Relaxed structures: Fm-3m ErAs(100) on I4/mcm CuAl2(110)

6 cells of ErAs(100) on 5 of CuAl2(110), with [01-1] along [1-13]; the film is strained by +3.0% and −0.3% in the plane and −0.1% along its normal. The learned potential PET-MAD placed the film on the substrate, for up to three pairs of terminations. DFT then relaxed up to 6 Å on each side of the interface, with the rest of the substrate held and the rest of the film rigid, and the same atoms of each slab alone.

The interface (60 Al, 30 As, 30 Cu and 30 Er atoms), relaxed in r2SCAN+rVV10:
150
Lattice="7.1868 4.2355 0 -9.5824 8.4711 0 0 0 38.4" pbc="T T F"
Al -0.008 0.748 6.743
Al -0.005 3.498 6.741
Al 4.786 3.497 6.741
Al -2.404 4.984 6.743
Al 2.387 4.984 6.743
Al -7.192 7.733 6.741
Al -2.401 7.733 6.741
Al 2.391 7.733 6.741
Al -4.8 9.219 6.743
Al -0.008 9.219 6.743
Al -2.4 2.121 7.992
Al 2.391 2.121 7.992
Al -4.796 6.357 7.992
Al -0.004 6.357 7.992
Al -2.4 10.592 7.992
Cu -3.598 4.24 8.88
Cu -1.201 4.241 8.877
Cu 1.194 4.24 8.88
Cu 3.59 4.241 8.877
Cu 5.985 4.24 8.88
Cu -8.388 8.476 8.877
Cu -5.993 8.476 8.88
Cu -3.597 8.476 8.877
Cu -1.202 8.476 8.88
Cu 1.195 8.476 8.877
Al -0.005 2.123 9.58
Al -7.192 6.359 9.58
Al -2.401 6.359 9.58
Al 2.39 6.359 9.58
Al -4.797 10.594 9.58
Al -2.398 3.469 10.974
Al 2.394 3.469 10.974
Al -4.794 5.017 10.976
Al -0.003 5.017 10.976
Al 4.788 5.017 10.976
Al -4.793 7.704 10.974
Al -0.002 7.704 10.974
Al -7.19 9.252 10.976
Al -2.399 9.252 10.976
Al -2.398 11.94 10.974
Al 0 2.118 12.3
Al -7.187 6.353 12.3
Al -2.396 6.353 12.3
Al 2.396 6.353 12.3
Al -4.791 10.589 12.3
Cu -3.595 4.236 13.048
Cu 5.99 4.238 13.048
Cu -1.19 4.241 13.11
Cu 1.197 4.237 13.117
Cu 3.586 4.232 13.109
Cu -8.38 8.476 13.135
Cu -5.992 8.465 13.094
Cu -3.593 8.472 13.068
Cu -1.196 8.481 13.095
Cu 1.193 8.467 13.135
Al -2.396 2.119 13.83
Al 2.402 2.12 13.924
Al -4.785 6.357 13.863
Al -0.007 6.354 13.923
Al -2.402 10.589 13.865
Al -0.023 0.757 15.194
Al 4.806 3.468 15.183
Al -2.409 5.006 15.182
Al -2.392 7.718 15.19
Al 2.421 7.715 15.194
Al -4.793 9.227 15.189
Al -0.035 3.515 15.26
Al 2.432 4.959 15.259
Al -7.209 7.739 15.262
Al 0.024 9.206 15.263
Al -2.394 2.119 16.505
Al -4.79 6.343 16.581
Al -2.392 10.602 16.585
Al 2.422 2.116 16.664
Al -0.023 6.356 16.663
Cu -3.578 4.239 17.21
Cu 5.978 4.235 17.211
Cu 1.2 4.236 17.317
Cu -5.977 8.451 17.305
Cu -3.592 8.473 17.275
Cu -1.205 8.492 17.306
Cu 3.613 4.202 17.534
Cu -1.214 4.272 17.539
Cu 1.217 8.426 17.6
Cu -8.399 8.517 17.606
Al -0.063 2.117 17.762
Al -7.182 6.353 17.834
Al 2.463 6.357 17.763
Al -2.454 6.376 17.91
Al -4.731 10.569 17.912
Er 2.227 2.423 19.936
Er 0.166 6.068 19.931
As -0.612 3.194 19.997
As 3.005 5.296 20.003
As -8.158 8.05 20.047
As 0.966 8.916 20.039
Er -3.411 3.945 20.075
Er 5.803 4.545 20.077
Er -5.319 7.479 20.112
Er -1.874 9.487 20.11
As -2.605 6.701 20.305
As -4.587 10.262 20.309
As 2.183 2.485 22.867
Er -0.588 3.194 22.922
As -3.398 3.878 22.912
As 5.79 4.614 22.913
Er 2.98 5.299 22.923
As 0.209 6.008 22.865
As -5.397 7.423 22.938
Er -8.183 8.136 22.932
Er 0.992 8.828 22.931
As -1.794 9.54 22.937
Er -2.584 6.708 23.021
Er -4.606 10.255 23.023
Er 2.194 2.481 25.779
As -0.601 3.187 25.779
Er -3.395 3.893 25.779
Er 5.788 4.599 25.779
As 2.993 5.305 25.779
Er 0.198 6.011 25.779
As -2.597 6.717 25.779
Er -5.392 7.423 25.779
As -8.187 8.129 25.779
As 0.997 8.835 25.779
Er -1.798 9.541 25.779
As -4.593 10.246 25.779
As 2.193 2.482 28.66
Er -0.601 3.189 28.694
As -3.397 3.894 28.66
As 5.787 4.6 28.66
Er 2.993 5.307 28.694
As 0.197 6.012 28.66
Er -2.597 6.719 28.694
As -5.393 7.424 28.66
Er -8.187 8.131 28.694
Er 0.996 8.836 28.694
As -1.799 9.542 28.66
Er -4.593 10.248 28.694
Er 2.192 2.485 31.483
Er -3.398 3.897 31.483
Er 5.785 4.603 31.483
Er 0.195 6.015 31.483
Er -5.394 7.426 31.483
Er -1.801 9.544 31.483
As -0.601 3.191 31.628
As 2.993 5.308 31.628
As -2.597 6.72 31.628
As -8.187 8.132 31.628
As 0.996 8.838 31.628
As -4.593 10.25 31.628

The strained slab of Fm-3m ErAs(100) alone (30 As and 30 Er atoms), relaxed in r2SCAN+rVV10:
60
Lattice="7.1868 4.2355 0 -9.5824 8.4711 0 0 0 25.6" pbc="T T F"
As -0.595 3.187 7.033
As 2.999 5.304 7.033
As -2.591 6.716 7.033
As -8.181 8.128 7.033
As 1.002 8.834 7.033
As -4.588 10.246 7.033
Er 2.2 2.481 7.195
Er -3.39 3.893 7.195
Er 5.793 4.598 7.195
Er 0.203 6.01 7.195
Er -5.386 7.422 7.195
Er -1.793 9.54 7.195
Er -0.595 3.186 9.93
Er 2.999 5.304 9.93
Er -2.591 6.716 9.93
Er -8.181 8.128 9.93
Er 1.002 8.834 9.93
Er -4.588 10.246 9.93
As 2.2 2.481 9.963
As -3.39 3.892 9.963
As 5.793 4.598 9.963
As 0.204 6.01 9.963
As -5.386 7.422 9.963
As -1.793 9.54 9.963
Er 2.2 2.48 12.8
As -0.595 3.186 12.8
Er -3.39 3.892 12.8
Er 5.794 4.598 12.8
As 2.999 5.304 12.8
Er 0.204 6.01 12.8
As -2.591 6.716 12.8
Er -5.386 7.422 12.8
As -8.181 8.127 12.8
As 1.002 8.833 12.8
Er -1.793 9.539 12.8
As -4.587 10.245 12.8
As 2.199 2.481 15.681
Er -0.595 3.188 15.714
As -3.391 3.893 15.681
As 5.793 4.599 15.681
Er 2.999 5.306 15.714
As 0.203 6.011 15.681
Er -2.591 6.718 15.714
As -5.387 7.423 15.681
Er -8.181 8.129 15.714
Er 1.002 8.835 15.714
As -1.794 9.54 15.681
Er -4.588 10.247 15.714
Er 2.197 2.484 18.504
Er -3.392 3.896 18.504
Er 5.791 4.602 18.504
Er 0.201 6.013 18.504
Er -5.389 7.425 18.504
Er -1.795 9.543 18.504
As -0.595 3.189 18.648
As 2.999 5.307 18.648
As -2.591 6.719 18.648
As -8.181 8.131 18.648
As 1.002 8.837 18.648
As -4.588 10.249 18.648

The interface (60 Al, 30 As, 30 Cu and 30 Er atoms), relaxed in r2SCAN+rVV10:
150
Lattice="7.1868 4.2355 0 -9.5824 8.4711 0 0 0 38.4" pbc="T T F"
Al -0.003 2.121 6.686
Al -7.19 6.357 6.686
Al -2.399 6.357 6.686
Al 2.392 6.357 6.686
Al -4.795 10.592 6.686
Cu -3.593 4.236 7.121
Cu -1.198 4.237 7.125
Cu 1.199 4.236 7.121
Cu 3.593 4.237 7.125
Cu 5.99 4.236 7.121
Cu -8.385 8.473 7.125
Cu -5.988 8.471 7.121
Cu -3.594 8.473 7.125
Cu -1.197 8.471 7.121
Cu 1.197 8.473 7.125
Al -2.396 2.119 7.834
Al 2.395 2.119 7.834
Al -4.792 6.355 7.834
Al 0 6.355 7.834
Al -2.396 10.59 7.834
Al -0.001 0.754 9.227
Al -0.002 3.489 9.226
Al 4.79 3.489 9.226
Al -2.397 4.99 9.227
Al 2.395 4.99 9.227
Al -7.188 7.725 9.226
Al -2.397 7.725 9.226
Al 2.394 7.725 9.226
Al -4.792 9.226 9.227
Al -0.001 9.226 9.227
Al -2.395 2.118 10.56
Al 2.396 2.118 10.56
Al -4.791 6.354 10.56
Al 0 6.354 10.56
Al -2.395 10.589 10.56
Cu -3.593 4.236 11.312
Cu -1.198 4.236 11.312
Cu 1.198 4.236 11.312
Cu 3.593 4.236 11.312
Cu 5.989 4.236 11.312
Cu -8.385 8.471 11.312
Cu -5.989 8.471 11.312
Cu -3.593 8.471 11.312
Cu -1.198 8.471 11.312
Cu 1.198 8.471 11.312
Al 0 2.118 12.082
Al -7.187 6.353 12.082
Al -2.396 6.353 12.082
Al 2.396 6.353 12.082
Al -4.791 10.589 12.082
Al -2.382 3.454 13.415
Al 2.4 3.463 13.438
Al -4.797 5.025 13.413
Al 0.009 5.017 13.441
Al 4.794 5.012 13.427
Al -4.786 7.705 13.429
Al -0.001 7.7 13.444
Al -7.186 9.257 13.437
Al -2.392 9.253 13.437
Al -2.39 11.93 13.441
Al 0.047 2.123 14.83
Al -2.333 6.359 14.825
Al 2.353 6.368 14.828
Al -0.034 10.603 14.829
Al -4.782 10.598 14.867
Cu -3.585 4.246 15.415
Cu 5.997 4.24 15.504
Cu 1.21 4.259 15.543
Cu -5.981 8.485 15.498
Cu -1.192 8.47 15.546
Cu -1.174 4.221 15.613
Cu 3.597 4.251 15.575
Cu -8.376 8.481 15.624
Cu -3.579 8.475 15.581
Cu 1.192 8.504 15.614
Al 4.795 6.347 16.437
Al -4.778 6.379 16.424
Al 2.406 2.183 16.628
Al -2.386 10.549 16.634
Al 0.012 6.367 16.653
Al -2.479 5.031 17.548
Al -0.008 0.77 17.637
Al -7.155 7.732 17.64
Al 2.503 7.701 17.559
Al -4.827 9.26 17.65
Al 0.019 3.48 17.686
Al 4.839 3.482 17.66
Al 2.412 5.002 17.702
Al -2.39 7.733 17.709
Al 0.004 9.254 17.687
Er 0.013 6.403 20.032
As -8.372 8.512 19.96
Er 2.017 2.883 20.089
As -0.811 3.624 20.115
As 0.835 9.177 20.123
Er -1.989 9.912 20.085
As -4.779 10.634 20.066
Er 5.567 5.046 20.226
As 2.812 5.695 20.167
As -2.789 7.109 20.176
Er -5.543 7.752 20.236
Er -3.582 4.285 20.319
As 2.008 2.855 22.941
As 0.013 6.4 22.935
As -1.982 9.947 22.941
Er -0.762 3.591 22.995
As -3.58 4.282 23.033
As 5.612 4.986 22.987
Er 2.785 5.666 23.009
Er -2.758 7.136 23.012
As -5.585 7.818 22.992
Er -8.372 8.518 22.964
Er 0.788 9.208 22.998
Er -4.777 10.639 22.979
Er 2.01 2.871 25.826
As -0.785 3.577 25.826
Er -3.58 4.283 25.826
Er 5.604 4.989 25.826
As 2.809 5.695 25.826
Er 0.014 6.401 25.826
As -2.781 7.107 25.826
Er -5.576 7.813 25.826
As -8.371 8.518 25.826
As 0.812 9.224 25.826
Er -1.983 9.93 25.826
As -4.778 10.636 25.826
As 2.009 2.872 28.707
Er -0.785 3.579 28.74
As -3.581 4.284 28.707
As 5.602 4.99 28.707
Er 2.808 5.697 28.74
As 0.013 6.402 28.707
Er -2.781 7.109 28.74
As -5.577 7.814 28.707
Er -8.371 8.52 28.74
Er 0.812 9.226 28.74
As -1.984 9.931 28.707
Er -4.778 10.638 28.74
Er 2.007 2.875 31.53
Er -3.582 4.287 31.53
Er 5.601 4.992 31.53
Er 0.011 6.404 31.53
Er -5.579 7.816 31.53
Er -1.985 9.934 31.53
As -0.785 3.58 31.674
As 2.808 5.698 31.674
As -2.781 7.11 31.674
As -8.371 8.522 31.674
As 0.812 9.228 31.674
As -4.778 10.64 31.674
